Relaxed point defects in SrCo2As2O8 (I41cd)

Each is one defect in a periodic cell, named by the atoms that it adds and removes. Nearby atoms may have rearranged, and its site needn't be the most stable one. Unless it was free, the lattice is the bulk crystal's, which may come from another functional.

One O vacancy (As16Co16O63Sr8), relaxed in r2SCAN+U:
103
Lattice="-6.1426 -6.1426 -4.1591 6.1426 -6.1426 4.1591 -24.5705 0 0" pbc="T T T"
Sr -30.632 -6.176 -4.127
As -21.569 -7.109 -3.467
As -9.271 -7.094 -3.459
As -27.488 -5.262 -3.469
As -15.226 -5.238 -3.455
O -20.457 -6.141 -2.663
O -16.331 -6.212 -2.643
O -4.004 -6.233 -2.634
O -8.171 -6.135 -2.628
O -26.431 -8.387 -2.401
O -14.145 -8.369 -2.411
Co -4.008 -8.299 -2.396
Co -16.294 -8.247 -2.387
O -22.465 -8.093 -2.399
O -10.163 -8.087 -2.402
O -26.584 -4.286 -2.4
O -14.332 -4.259 -2.382
Co -8.197 -4.101 -2.38
O -10.353 -3.97 -2.414
O -22.664 -3.934 -2.419
Co -20.496 -4.123 -2.336
O -18.352 -7.979 -2.151
O -6.061 -7.997 -2.153
O -18.422 -4.34 -2.175
O -6.13 -4.336 -2.169
Sr -24.507 -6.177 -2.07
Sr -12.248 -6.156 -2.13
As -25.481 -9.384 -1.393
As -13.182 -9.337 -1.378
As -19.329 -9.113 -1.36
As -7.042 -9.137 -1.376
As -17.458 -3.19 -1.388
As -5.157 -3.192 -1.386
As -23.628 -2.971 -1.391
As -11.312 -2.997 -1.386
O -18.358 -10.22 -0.558
O -6.079 -10.242 -0.559
O -24.494 -8.302 -0.576
O -12.203 -8.231 -0.581
O -24.599 -4.069 -0.576
O -12.292 -4.09 -0.569
O -18.431 -2.1 -0.568
O -6.13 -2.077 -0.6
O -2.156 -1.885 -0.36
O -22.322 -10.417 -0.317
O -10.051 -10.412 -0.321
O -1.881 -10.289 -0.32
Co -16.32 -10.213 -0.291
O -14.16 -10.229 -0.305
Co -4.037 -10.223 -0.328
Co -10.178 -8.25 -0.3
Co -22.471 -8.218 -0.306
O -20.285 -8.181 -0.271
O -8.025 -8.241 -0.31
O -16.182 -8.055 -0.335
O -3.898 -8.069 -0.331
O -20.61 -4.288 -0.323
O -8.302 -4.263 -0.326
O -16.488 -4.097 -0.312
Co -14.321 -4.076 -0.282
O -4.181 -4.087 -0.313
Co -2.035 -4.085 -0.296
Co -20.471 -2.168 -0.295
O -22.656 -2.063 -0.331
O -10.333 -2.099 -0.316
Co -8.164 -2.107 -0.306
O -14.459 -1.935 -0.334
Sr -18.305 -6.142 -0.156
O -22.714 -6.208 -0.078
O -10.415 -6.202 -0.09
O -14.063 -6.119 -0.065
O -1.772 -6.135 -0.076
Sr -6.093 -6.176 -0.038
As -15.206 -7.106 0.704
As -2.925 -7.11 0.694
As -9.272 -5.232 0.697
As -21.436 -5.386 0.81
O -8.173 -6.207 1.511
O -16.32 -6.13 1.497
O -4.023 -6.127 1.504
O -1.866 -3.952 1.746
O -10.346 -8.362 1.751
O 1.99 -8.383 1.754
Co -20.49 -8.3 1.768
Co -8.193 -8.241 1.779
O -14.317 -8.092 1.766
O -2.038 -8.098 1.762
O -10.171 -4.256 1.77
O 2.126 -4.279 1.762
Co -16.327 -4.111 1.794
Co -4.014 -4.1 1.788
O -14.167 -3.926 1.78
O -18.482 -7.962 1.985
O -6.143 -7.992 1.992
Sr 0.082 -6.123 1.992
O -18.402 -4.425 1.983
O -6.065 -4.339 1.997
Sr -12.25 -6.165 2.062
O -14.074 -6.237 4.053
Sr -6.111 -6.161 4.09
O -1.798 -6.207 4.077
O -10.425 -6.125 4.08
O 1.872 -6.128 4.073
